Relaxed surfaces of CuSe (P63mc)

Miller indices refer to the conventional cell with roughly a = 3.8 Å, c = 12.8 Å. A slab's termination, or an adsorbate's site, needn't be the most stable one. Unless it was free, the lattice is the bulk crystal's, which may come from another functional.

A (10-10) slab (16 Cu and 16 Se atoms), relaxed in r2SCAN with the first 12 atoms held:
32
Lattice="3.7979 0 0 0 12.9064 0 0 0 27.2963" pbc="T T F"
Cu 0 3.227 11.455
Se 0 5.588 11.455
Cu 1.899 9.68 12.552
Se 1.899 12.041 12.552
Cu 0 0.013 13.648
Se 0 2.362 13.648
Cu 0 6.466 13.648
Se 0 8.815 13.648
Cu 1.899 3.227 14.745
Se 1.899 5.588 14.745
Cu 0 9.68 15.841
Se 0 12.041 15.841
Se 0 1.553 7.508
Se 1.899 5.283 7.99
Cu 1.899 2.878 8.209
Se 0 12.561 8.913
Cu 0 4.417 9.105
Cu 1.899 6.464 10.137
Se 1.899 8.9 10.178
Cu 1.899 12.856 10.339
Se 1.899 2.328 10.541
Cu 0 8.07 11.269
Cu 0 1.616 16.028
Se 1.899 8.782 16.755
Cu 1.899 6.403 16.957
Se 1.899 2.447 17.118
Cu 1.899 0.01 17.159
Cu 0 10.87 18.191
Se 0 6.108 18.383
Cu 1.899 9.331 19.087
Se 1.899 11.737 19.306
Se 0 8.006 19.789

A (10-10) slab (16 Cu and 16 Se atoms), relaxed in r2SCAN:
32
Lattice="3.7979 0 0 0 12.9064 0 0 0 26.2" pbc="T T F"
Se 0 12.013 7.215
Se 1.899 8.605 7.997
Se 1.899 2.306 8.167
Cu 0 9.932 8.196
Cu 1.899 12.898 8.225
Se 0 5.508 9.143
Cu 0 3.139 9.205
Cu 1.899 6.828 9.571
Cu 1.899 9.499 10.233
Se 1.899 11.915 10.416
Se 0 2.273 11.416
Cu 0 6.384 11.365
Se 0 8.767 11.526
Cu 0 12.827 11.476
Cu 1.899 3.15 12.494
Se 1.899 5.521 12.543
Cu 0 9.604 13.706
Se 0 11.974 13.657
Se 1.899 2.313 14.674
Cu 1.899 6.373 14.724
Se 1.899 8.727 14.784
Cu 1.899 12.837 14.835
Se 0 5.462 15.784
Cu 0 3.046 15.967
Cu 0 0.374 16.629
Cu 1.899 9.593 16.995
Se 1.899 11.961 17.057
Cu 1.899 3.479 18.004
Cu 0 6.445 17.975
Se 0 8.759 18.033
Se 0 2.152 18.203
Se 1.899 5.56 18.985

A (0001) slab (4 Cu and 4 Se atoms), relaxed in r2SCAN with the first 4 atoms held:
8
Lattice="3.7979 0 0 -1.899 3.2891 0 0 0 24.6978" pbc="T T F"
Se 0 2.193 10.296
Cu 0 0 11.175
Se 0 0 13.523
Cu 1.899 1.096 14.388
Se 0 0 7.083
Cu 0 2.193 7.899
Cu 0 0 16.026
Se 1.899 1.096 16.863

A (10-11) slab (32 Cu and 32 Se atoms), relaxed in r2SCAN with the first 26 atoms held:
64
Lattice="7.5958 0 0 1.899 13.3189 0 0 0 26.1407" pbc="T T F"
Se 1.899 1.476 10.837
Se 5.697 1.476 10.837
Cu 3.798 8.839 11.582
Cu 7.596 8.839 11.582
Cu 1.899 5.454 11.851
Cu 5.697 5.454 11.851
Cu 3.798 2.044 12.113
Cu 7.596 2.044 12.113
Se 3.798 11.127 12.165
Se 7.596 11.127 12.165
Se 1.899 7.73 12.431
Se 5.697 7.73 12.431
Se 3.798 4.332 12.696
Se 7.596 4.332 12.696
Cu 1.899 11.707 13.444
Cu 5.697 11.707 13.444
Se 3.798 0.664 14.024
Se 7.596 0.664 14.024
Cu 1.899 8.027 14.769
Cu 5.697 8.027 14.769
Cu 3.798 4.642 15.038
Cu 7.596 4.642 15.038
Cu 1.899 1.232 15.3
Cu 5.697 1.232 15.3
Se 1.899 10.315 15.352
Se 5.697 10.315 15.352
Se 3.798 2.5 7.583
Se 7.596 2.479 7.578
Se 5.697 11.91 8.716
Se 1.898 11.905 8.752
Cu 1.894 2.969 8.86
Cu 5.701 2.97 8.859
Cu 3.797 0.883 9.229
Cu 7.594 0.884 9.244
Se 3.81 8.555 9.162
Se 7.587 8.552 9.16
Se 1.901 5.251 9.438
Se 5.701 5.254 9.438
Cu 1.899 9.773 9.761
Cu 5.7 9.808 9.795
Cu 3.81 12.421 10.128
Cu 7.583 12.424 10.131
Cu 3.8 6.419 10.182
Cu 7.6 6.422 10.195
Se 3.79 6.922 15.609
Se 7.603 6.923 15.609
Se 5.697 3.517 15.84
Se 1.899 3.541 15.878
Cu 3.804 10.836 16.687
Cu 7.592 10.76 16.686
Se 7.602 13.052 17.206
Se 3.768 13.143 17.253
Cu 3.83 0.956 17.773
Cu 7.533 1.029 17.755
Cu 3.906 7.082 17.963
Cu 7.477 7.071 17.966
Cu 1.918 3.934 18.243
Cu 5.701 3.672 18.263
Se 4.506 9.338 18.431
Se 6.867 9.32 18.444
Se 1.895 6.201 18.713
Se 5.69 5.903 18.952
Se 3.738 2.781 19.134
Se 7.672 2.82 19.147

A (10-12) slab (32 Cu and 32 Se atoms), relaxed in r2SCAN with the first 26 atoms held:
64
Lattice="7.5958 0 0 0 14.4861 0 0 0 25.8616" pbc="T T F"
Cu 0 7.629 10.977
Cu 3.798 7.629 10.977
Se 0 2.987 11.073
Se 3.798 2.987 11.073
Se 1.899 6.36 11.561
Se 5.697 6.36 11.561
Se 0 13.603 11.561
Se 3.798 13.603 11.561
Se 0 9.732 12.049
Se 3.798 9.732 12.049
Cu 1.899 13.876 12.931
Cu 5.697 13.876 12.931
Cu 0 2.774 13.425
Cu 3.798 2.774 13.425
Cu 1.899 10.017 13.425
Cu 5.697 10.017 13.425
Cu 1.899 6.135 13.908
Cu 5.697 6.135 13.908
Se 1.899 1.494 14.003
Se 5.697 1.494 14.003
Se 0 4.867 14.492
Se 3.798 4.867 14.492
Se 1.899 12.11 14.492
Se 5.697 12.11 14.492
Se 1.899 8.239 14.98
Se 5.697 8.239 14.98
Se 5.697 3.989 8.004
Se 1.899 4.518 7.981
Se 1.899 0.375 8.292
Se 5.697 0.909 8.415
Cu 3.991 5.467 8.59
Cu 7.402 5.467 8.59
Se 3.881 7.814 8.55
Se 7.513 7.814 8.55
Se 5.697 11.382 8.803
Se 1.899 11.127 8.978
Cu 1.899 2.47 9.122
Cu 1.899 8.761 9.357
Cu 5.697 9.087 9.423
Cu 0.008 0.885 9.821
Cu 3.79 0.885 9.821
Cu 5.697 13.505 9.847
Cu 1.899 13.269 10.017
Cu 5.697 4.331 10.32
Cu 3.861 11.406 10.336
Cu 7.532 11.406 10.336
Cu 1.899 4.399 10.414
Cu 0.027 12.275 15.931
Cu 3.771 12.275 15.931
Cu 1.899 1.244 16.37
Cu 5.697 1.185 16.364
Cu 0 8.477 16.411
Cu 3.798 8.477 16.411
Cu 5.697 10.451 16.483
Cu 3.858 4.533 16.833
Cu 7.536 4.533 16.833
Se 0.014 14.429 16.816
Se 3.784 14.429 16.816
Se 1.899 3.378 17.315
Se 5.697 3.205 17.475
Se 0.211 10.533 17.49
Se 3.587 10.533 17.49
Se 4.52 6.632 17.773
Se 6.874 6.632 17.773
